Relaxed surfaces of Tc3CN (P63mc)

Miller indices refer to the conventional cell with roughly a = 2.8 Å, c = 15.3 Å. A slab's termination, or an adsorbate's site, needn't be the most stable one. Unless it was free, the lattice is the bulk crystal's, which may come from another functional.

A (0001) slab (4 C, 4 N and 12 Tc atoms), relaxed in r2SCAN with the first 8 atoms held:
20
Lattice="2.8374 0 0 0 4.9145 0 0 0 29.6836" pbc="T T F"
C 0 1.638 12.032
C 1.419 4.095 12.032
Tc 1.419 0.819 13.408
Tc 0 3.276 13.408
N 0 1.638 14.842
N 1.419 4.095 14.842
Tc 1.419 0.819 16.192
Tc 0 3.276 16.192
N 1.419 0.743 7.547
Tc 0 1.637 8.529
Tc 1.419 4.062 8.598
Tc 1.419 0.806 10.654
Tc 0 3.28 10.654
Tc 0 1.62 18.274
Tc 1.419 4.117 18.26
C 0 3.267 19.606
C 1.419 0.847 19.734
Tc 0 1.692 21.02
Tc 1.419 4.079 20.993
N 0 3.258 22.147

A (0001) slab (2 C, 2 N and 6 Tc atoms), relaxed in r2SCAN with the first 4 atoms held:
10
Lattice="2.8374 0 0 -1.4187 2.4573 0 0 0 28.2502" pbc="T T F"
C 0 1.638 12.032
Tc 1.419 0.819 13.408
N 0 1.638 14.842
Tc 1.419 0.819 16.192
N 1.419 0.819 7.434
Tc 0 1.638 8.495
Tc 1.419 0.819 10.654
Tc 0 1.638 18.26
C 1.419 0.819 19.72
Tc 0 1.638 20.963
